CsAg2Br3 (Immm)

CsAg2Br3 was derived from RbAg2Cl3 (Immm; itself a constructed crystal) by replacing Rb by Cs, then replacing Cl by Br.

How was it computed?
We optimised the atoms and lattice with plane-wave HSE06 in our DFT code, keeping the symmetry. For comparison we relaxed it with r2SCAN (our DFT code) and r2SCAN+D3(BJ)-ATM+SOC (our DFT code).

Computing times, on virtual CPUs of a shared AMD EPYC server
Method | k-points | One run
HSE06 (our DFT code) | 6×6×6 | 54 s on 4 CPUs
r2SCAN (our DFT code) | 6×6×6 | 49 s on 1 CPU
r2SCAN+D3(BJ)-ATM+SOC (our DFT code) | 6×6×6 | 46 s on 2 CPUs
MS1 (VASP) | 6×6×6 | not given
One run is the wall time to compute the 6-atom cell from scratch, at fixed geometry with those k-points, plus any analysis of its bands, orbitals and charges, which differs between methods.

The formation energy's elemental references include the Br2 molecule.

What does the calculation predict?
Property | HSE06 | r2SCAN | r2SCAN+D3(BJ)-ATM+SOC
Band gap (eV) | 2.74 | 1.92 | 1.90
Formation energy (eV/atom) | −1.035 | −1.088 | −1.116
Volume per atom (Å³) | 33.27 | 32.44 | 31.75
Harmonic-mean electron mass (m_e) | n/a | 0.303 | 0.301
Harmonic-mean hole mass (m_e) | n/a | 0.84 | 0.82

In HSE06 the gap is indirect.

What is known of its stability?
At 0 K, HSE06 finds no imaginary vibration at the zone centre, though PBEsol in our DFT code finds a vibration that is very soft or unstable.

Where are the atoms?
data_CsAg2Br3
_symmetry_space_group_name_H-M 'Immm'
_symmetry_Int_Tables_number 71
_cell_length_a 4.701
_cell_length_b 5.967
_cell_length_c 14.232
_cell_angle_alpha 90
_cell_angle_beta 90
_cell_angle_gamma 90
loop_
_atom_site_label
_atom_site_fract_x
_atom_site_fract_y
_atom_site_fract_z
Br1 0 0 0.5
Br2 0.5 0 0.2078
Cs1 0 0 0
Ag1 0 0 0.3089

Cs has 8 Br at 3.78 to 3.80 Å; Ag has 5 Br at 2.72 to 2.99 Å.